Relaxed structures: P-6m2 MoP(10-10) on R-3 Mo3Te4(10-11)

5 cells of MoP(10-10) on 1 of Mo3Te4(10-11), with [2-42-3] along [1-10-1]; the film is strained by +0.9% and −2.4% in the plane and +0.7% along its normal. The learned potential PET-MAD placed the film on the substrate, for up to three pairs of terminations. DFT then relaxed up to 6 Å on each side of the interface, with the rest of the substrate held and the rest of the film rigid, and the same atoms of each slab alone.

The interface (37 Mo, 25 P and 16 Te atoms), relaxed in r2SCAN+rVV10:
78
Lattice="7.114 0 0 -0.31 7.1072 0 0 0 40.32" pbc="T T F"
Te 1.167 3.732 6.89
Te 4.827 5.024 7.566
Te 2.121 0.279 7.862
Mo 3.475 2.688 7.896
Te 5.711 1.329 8.729
Mo 2.496 4.835 9.045
Mo 1.144 2.504 9.335
Mo 4.728 3.69 9.958
Mo 3.352 1.299 10.206
Te 0.175 4.846 10.503
Te 3.727 5.874 11.349
Mo 2.414 3.473 11.456
Te 1.057 1.104 11.678
Te 4.814 2.337 12.335
Te 1.37 4.123 14.01
Te 5.128 5.305 14.622
Mo 3.777 2.952 14.901
Te 2.462 0.539 14.992
Te 6.068 1.608 15.737
Mo 2.842 5.106 16.165
Mo 1.493 2.791 16.389
Mo 5.131 3.971 16.981
Mo 3.735 1.507 17.234
Te 0.59 5.054 17.741
Te 4.162 6.093 18.429
Mo 2.853 3.692 18.545
Te 1.45 1.317 18.71
Te 5.393 2.425 19.126
P 2.613 3.998 21.189
P 6.811 5.393 21.38
P 3.922 6.87 21.44
P 1.287 1.132 21.487
P 5.524 2.617 21.627
Mo 1.814 6.109 22.448
Mo 6.329 0.424 22.51
Mo 3.382 1.864 22.465
Mo 0.553 3.277 22.477
Mo 4.689 4.744 22.471
P 2.77 0.432 24.301
P 6.984 1.864 24.328
P 4.061 3.294 24.305
P 1.167 4.705 24.301
P 5.366 6.118 24.328
Mo 4.867 1.153 25.248
Mo 1.973 2.57 25.256
Mo 6.174 3.994 25.25
Mo 3.263 5.415 25.252
Mo 0.36 6.833 25.251
P 1.316 1.15 27.119
P 5.522 2.572 27.119
P 2.615 3.993 27.119
P 6.821 5.415 27.119
P 3.914 6.836 27.119
Mo 6.326 0.441 28.061
Mo 3.419 1.862 28.061
Mo 0.511 3.284 28.061
Mo 4.718 4.705 28.061
Mo 1.81 6.126 28.061
P 2.771 0.441 29.933
P 6.978 1.862 29.933
P 4.07 3.283 29.933
P 1.162 4.705 29.933
P 5.369 6.126 29.933
Mo 4.876 1.152 30.872
Mo 1.968 2.573 30.872
Mo 6.175 3.995 30.872
Mo 3.267 5.416 30.872
Mo 0.359 6.838 30.872
P 1.32 1.151 32.778
P 5.527 2.573 32.778
P 2.619 3.994 32.778
P 6.826 5.416 32.778
P 3.918 6.837 32.778
Mo 6.331 0.441 33.505
Mo 3.424 1.863 33.505
Mo 0.516 3.284 33.505
Mo 4.723 4.706 33.505
Mo 1.815 6.127 33.505

The strained slab of P-6m2 MoP(10-10) alone (25 Mo and 25 P atoms), relaxed in r2SCAN+rVV10:
50
Lattice="7.114 0 0 -0.31 7.1072 0 0 0 25.6" pbc="T T F"
P 1.351 1.112 6.742
P 5.558 2.533 6.742
P 2.65 3.955 6.742
P 6.856 5.376 6.742
P 3.949 6.798 6.742
Mo 6.362 0.401 7.788
Mo 3.454 1.822 7.788
Mo 0.547 3.244 7.788
Mo 4.753 4.665 7.788
Mo 1.846 6.087 7.788
P 2.805 0.401 9.614
P 7.011 1.822 9.614
P 4.104 3.244 9.614
P 1.196 4.665 9.614
P 5.403 6.087 9.614
Mo 4.908 1.112 10.552
Mo 2.001 2.533 10.552
Mo 6.207 3.955 10.552
Mo 3.299 5.376 10.552
Mo 0.392 6.798 10.552
P 1.351 1.111 12.42
P 5.558 2.533 12.42
P 2.65 3.954 12.42
P 6.857 5.376 12.42
P 3.949 6.797 12.42
Mo 6.362 0.402 13.362
Mo 3.454 1.823 13.362
Mo 0.547 3.245 13.362
Mo 4.753 4.666 13.362
Mo 1.846 6.088 13.362
P 2.807 0.402 15.234
P 7.013 1.823 15.234
P 4.105 3.245 15.234
P 1.198 4.666 15.234
P 5.404 6.088 15.234
Mo 4.911 1.113 16.173
Mo 2.004 2.535 16.173
Mo 6.21 3.956 16.173
Mo 3.302 5.378 16.173
Mo 0.395 6.799 16.173
P 1.356 1.113 18.079
P 5.562 2.534 18.079
P 2.655 3.956 18.079
P 6.861 5.377 18.079
P 3.953 6.799 18.079
Mo 6.367 0.403 18.806
Mo 3.459 1.824 18.806
Mo 0.552 3.246 18.806
Mo 4.758 4.667 18.806
Mo 1.85 6.088 18.806
